Relaxed structures from a DFT study of the reaction Si-H* + ZrCl4 → Si-Cl* + ZrHCl3 (ligand's swap with surface hydrogen) on Si(100)-(2×1), with one H on each dimer atom

They can include metastable forms, forms that only their symmetry keeps from distorting, and reference structures, such as a clean host or a free molecule. Many lattices were held, and may come from another functional. Learned potentials proposed many of the starting structures, and made any amorphous part.

A slab (4 Cl, 24 H, 56 Si and 1 Zr atoms), relaxed in r2SCAN+rVV10 with the first 32 atoms held:
85
Lattice="10.8715 0 0 0 10.8715 0 0 0 27.5" pbc="T T F"
H 0.806 0.806 6.006
H 6.239 0.804 6
H 1.912 1.912 6.006
H 7.35 1.914 6
H 3.524 3.524 6.006
H 8.957 3.522 6
H 4.63 4.63 6.006
H 10.068 4.632 6
H 0.804 6.239 6
H 6.242 6.242 6.006
H 7.348 7.348 6.006
H 1.914 7.35 6
H 3.522 8.957 6
H 8.959 8.959 6.006
H 4.632 10.068 6
H 10.066 10.066 6.006
Si 0 0 6.928
Si 5.436 0 6.928
Si 2.718 2.718 6.928
Si 8.154 2.718 6.928
Si 0 5.436 6.928
Si 5.436 5.436 6.928
Si 2.718 8.154 6.928
Si 8.154 8.154 6.928
Si 4.077 1.359 8.287
Si 9.513 1.359 8.287
Si 1.359 4.077 8.287
Si 6.795 4.077 8.287
Si 4.077 6.795 8.287
Si 9.513 6.795 8.287
Si 1.359 9.513 8.287
Si 6.795 9.513 8.287
Si 8.129 0.022 9.643
Si 5.459 2.692 9.642
Si 10.849 2.742 9.641
Si 8.178 5.413 9.641
Si 2.694 5.458 9.642
Si 0.022 8.131 9.643
Si 5.414 8.18 9.641
Si 2.742 10.849 9.642
Si 1.362 1.362 10.913
Si 4.075 4.072 10.912
Si 6.796 6.796 10.912
Si 9.509 9.511 10.917
Si 6.793 1.354 11.084
Si 9.511 4.075 11.079
Si 1.359 6.795 11.08
Si 4.082 9.518 11.081
Si 0.001 0.002 12.222
Si 2.723 2.713 12.235
Si 5.436 5.434 12.216
Si 8.153 8.15 12.237
Si 5.433 0.003 12.496
Si 8.148 2.718 12.477
Si -0.001 5.433 12.478
Si 2.723 8.157 12.471
Si 9.595 1.294 13.714
Si 4.001 1.44 13.744
Si 1.433 4 13.716
Si 6.714 4.156 13.709
Si 4.155 6.717 13.701
Si 9.437 6.861 13.725
Si 6.856 9.42 13.736
Si 1.292 9.596 13.704
Si 2.201 0.508 14.945
Si 0.507 2.216 14.944
Si 4.923 3.25 14.939
Si 3.217 4.943 14.926
Si 7.648 5.927 14.942
Si 5.938 7.617 14.944
Si 10.399 8.641 14.928
Si 8.694 10.332 14.882
H 2.541 0.117 16.342
H 0.125 2.599 16.334
H 5.305 2.932 16.343
H 2.843 5.329 16.318
H 8.018 5.528 16.33
H 5.526 7.96 16.333
H 10.789 8.295 16.323
H 8.354 10.738 16.295
Cl 5.539 0.084 17.061
Cl 8.239 8.295 18.074
Zr 7.386 10.449 18.413
Cl 8.973 1.28 18.637
Cl 6.444 10.311 20.533

A slab (4 Cl, 24 H, 56 Si and 1 Zr atoms), relaxed in r2SCAN+rVV10 with the first 32 atoms held:
85
Lattice="10.8715 0 0 0 10.8715 0 0 0 27.5" pbc="T T F"
H 0.806 0.806 6.006
H 6.239 0.804 6
H 1.912 1.912 6.006
H 7.35 1.914 6
H 3.524 3.524 6.006
H 8.957 3.522 6
H 4.63 4.63 6.006
H 10.068 4.632 6
H 0.804 6.239 6
H 6.242 6.242 6.006
H 7.348 7.348 6.006
H 1.914 7.35 6
H 3.522 8.957 6
H 8.959 8.959 6.006
H 4.632 10.068 6
H 10.066 10.066 6.006
Si 0 0 6.928
Si 5.436 0 6.928
Si 2.718 2.718 6.928
Si 8.154 2.718 6.928
Si 0 5.436 6.928
Si 5.436 5.436 6.928
Si 2.718 8.154 6.928
Si 8.154 8.154 6.928
Si 4.077 1.359 8.287
Si 9.513 1.359 8.287
Si 1.359 4.077 8.287
Si 6.795 4.077 8.287
Si 4.077 6.795 8.287
Si 9.513 6.795 8.287
Si 1.359 9.513 8.287
Si 6.795 9.513 8.287
Si 8.133 0.023 9.643
Si 5.459 2.696 9.643
Si 10.848 2.74 9.64
Si 8.178 5.413 9.641
Si 2.695 5.46 9.642
Si 0.025 8.129 9.644
Si 5.411 8.179 9.64
Si 2.739 10.849 9.641
Si 1.362 1.364 10.914
Si 4.075 4.078 10.914
Si 6.79 6.793 10.91
Si 9.515 9.512 10.917
Si 6.797 1.358 11.081
Si 9.514 4.076 11.078
Si 1.36 6.794 11.085
Si 4.072 9.511 11.078
Si 2.717 2.722 12.231
Si 5.434 5.436 12.229
Si 8.154 8.148 12.224
Si 0.012 10.867 12.231
Si 5.423 0.008 12.472
Si 8.15 2.725 12.48
Si 0.005 5.426 12.48
Si 2.726 8.149 12.487
Si 9.614 1.309 13.713
Si 3.997 1.44 13.72
Si 1.437 3.997 13.73
Si 6.715 4.158 13.722
Si 4.16 6.713 13.73
Si 9.427 6.847 13.711
Si 6.834 9.418 13.703
Si 1.314 9.604 13.73
Si 8.661 10.352 14.835
Si 4.931 3.224 14.941
Si 3.226 4.927 14.948
Si 10.366 8.663 14.875
Si 2.227 0.518 14.968
Si 0.522 2.21 14.969
Si 7.648 5.933 14.955
Si 5.945 7.635 14.962
H 2.657 0.15 16.343
H 0.121 2.6 16.35
H 5.313 2.841 16.331
H 2.849 5.307 16.34
H 8.036 5.53 16.334
H 5.565 8.036 16.346
H 10.678 8.196 16.273
H 0.008 10.591 16.462
Cl 8.1 0.013 16.829
Zr 10.36 9.664 18.012
Cl 8.822 7.887 18.363
Cl 1.624 8.778 18.386
Cl 10.171 0.449 19.647

A slab (4 Cl, 24 H, 56 Si and 1 Zr atoms), relaxed in r2SCAN+rVV10 with the first 32 atoms held:
85
Lattice="10.8715 0 0 0 10.8715 0 0 0 27.5" pbc="T T F"
H 0.806 0.806 6.005
H 6.239 0.804 6
H 1.912 1.912 6.005
H 7.35 1.914 6
H 3.524 3.524 6.005
H 8.957 3.522 6
H 4.63 4.63 6.005
H 10.068 4.632 6
H 0.804 6.239 6
H 6.242 6.242 6.005
H 7.348 7.348 6.005
H 1.914 7.35 6
H 3.522 8.957 6
H 8.959 8.959 6.005
H 4.632 10.068 6
H 10.066 10.066 6.005
Si 0 0 6.928
Si 5.436 0 6.928
Si 2.718 2.718 6.928
Si 8.154 2.718 6.928
Si 0 5.436 6.928
Si 5.436 5.436 6.928
Si 2.718 8.154 6.928
Si 8.154 8.154 6.928
Si 4.077 1.359 8.287
Si 9.513 1.359 8.287
Si 1.359 4.077 8.287
Si 6.795 4.077 8.287
Si 4.077 6.795 8.287
Si 9.513 6.795 8.287
Si 1.359 9.513 8.287
Si 6.795 9.513 8.287
Si 8.129 0.024 9.641
Si 5.461 2.692 9.641
Si 10.848 2.742 9.642
Si 8.176 5.413 9.641
Si 2.696 5.457 9.642
Si 0.022 8.131 9.642
Si 5.412 8.178 9.642
Si 2.74 10.849 9.64
Si 1.36 1.36 10.914
Si 4.079 4.073 10.912
Si 6.794 6.794 10.913
Si 9.509 9.514 10.915
Si 6.795 1.357 11.084
Si 9.509 4.077 11.081
Si 1.359 6.794 11.078
Si 4.077 9.516 11.08
Si 10.869 0.002 12.227
Si 2.723 2.714 12.228
Si 5.44 5.429 12.225
Si 8.151 8.154 12.228
Si 5.432 0.005 12.486
Si 8.148 2.721 12.485
Si -0.001 5.435 12.475
Si 2.72 8.156 12.474
Si 9.597 1.301 13.723
Si 4 1.437 13.733
Si 1.436 4.001 13.707
Si 6.715 4.151 13.731
Si 4.154 6.717 13.705
Si 9.435 6.866 13.714
Si 6.852 9.425 13.723
Si 1.285 9.591 13.712
Si 2.207 0.503 14.937
Si 0.525 2.214 14.938
Si 4.91 3.244 14.941
Si 3.213 4.942 14.925
Si 7.651 5.94 14.938
Si 5.941 7.624 14.938
Si 10.379 8.646 14.933
Si 8.68 10.344 14.875
H 2.548 0.123 16.337
H 0.188 2.598 16.336
H 2.833 5.324 16.316
H 8.031 5.592 16.336
H 5.558 7.956 16.337
H 10.734 8.293 16.338
H 8.319 10.705 16.295
H 5.253 2.906 16.35
Cl 5.465 10.768 17.107
Cl 8.258 2.644 17.193
Zr 7.339 0.751 18.221
Cl 8.865 10.024 18.983
Cl 6.433 1.612 20.181

A slab (4 Cl, 24 H, 56 Si and 1 Zr atoms), relaxed in r2SCAN+rVV10 with the first 32 atoms held:
85
Lattice="10.8715 0 0 0 10.8715 0 0 0 27.5" pbc="T T F"
H 0.806 0.806 6.006
H 6.239 0.804 6
H 1.912 1.912 6.006
H 7.35 1.914 6
H 3.524 3.524 6.006
H 8.957 3.522 6
H 4.63 4.63 6.006
H 10.068 4.632 6
H 0.804 6.239 6
H 6.242 6.242 6.006
H 7.348 7.348 6.006
H 1.914 7.35 6
H 3.522 8.957 6
H 8.959 8.959 6.006
H 4.632 10.068 6
H 10.066 10.066 6.006
Si 0 0 6.928
Si 5.436 0 6.928
Si 2.718 2.718 6.928
Si 8.154 2.718 6.928
Si 0 5.436 6.928
Si 5.436 5.436 6.928
Si 2.718 8.154 6.928
Si 8.154 8.154 6.928
Si 4.077 1.359 8.287
Si 9.513 1.359 8.287
Si 1.359 4.077 8.287
Si 6.795 4.077 8.287
Si 4.077 6.795 8.287
Si 9.513 6.795 8.287
Si 1.359 9.513 8.287
Si 6.795 9.513 8.287
Si 8.128 0.026 9.641
Si 5.46 2.694 9.641
Si 10.849 2.741 9.641
Si 8.177 5.412 9.643
Si 2.696 5.458 9.642
Si 0.022 8.133 9.642
Si 5.413 8.177 9.641
Si 2.742 10.849 9.643
Si 1.358 1.359 10.914
Si 4.079 4.075 10.914
Si 6.795 6.796 10.914
Si 9.509 9.516 10.911
Si 6.794 1.361 11.084
Si 9.511 4.073 11.081
Si 1.359 6.795 11.077
Si 4.081 9.514 11.08
Si 10.864 0.005 12.226
Si 2.719 2.717 12.229
Si 5.438 5.435 12.228
Si 8.149 8.16 12.227
Si 8.155 2.714 12.488
Si 10.869 5.435 12.473
Si 2.719 8.156 12.473
Si 5.441 10.87 12.487
Si 9.587 1.281 13.733
Si 3.99 1.418 13.725
Si 1.43 4.001 13.712
Si 6.735 4.164 13.726
Si 4.154 6.724 13.711
Si 9.437 6.872 13.705
Si 6.873 9.438 13.733
Si 1.281 9.59 13.702
Si 2.187 0.506 14.934
Si 0.507 2.216 14.936
Si 4.904 3.25 14.876
Si 3.206 4.948 14.932
Si 7.649 5.966 14.937
Si 5.938 7.646 14.936
Si 10.38 8.647 14.923
Si 8.682 10.343 14.94
H 2.511 0.122 16.335
H 0.169 2.594 16.337
H 5.254 2.896 16.302
H 2.855 5.301 16.338
H 8.031 5.639 16.337
H 5.558 7.983 16.336
H 10.761 8.267 16.315
H 8.345 10.678 16.352
Cl 5.318 0.028 17.024
Cl 8.116 2.819 17.019
Zr 6.292 1.852 18.125
Cl 4.784 3.376 19.052
Cl 7.283 0.857 19.978

A free molecule (3 Cl, 1 H and 1 Zr atoms), relaxed in r2SCAN+rVV10:
5
pbc="F F F"
H 0.766 0.808 -1.461
Zr 0.001 0 -0.003
Cl -1.068 -1.888 -0.83
Cl -1.464 1.576 0.869
Cl 1.765 -0.497 1.424
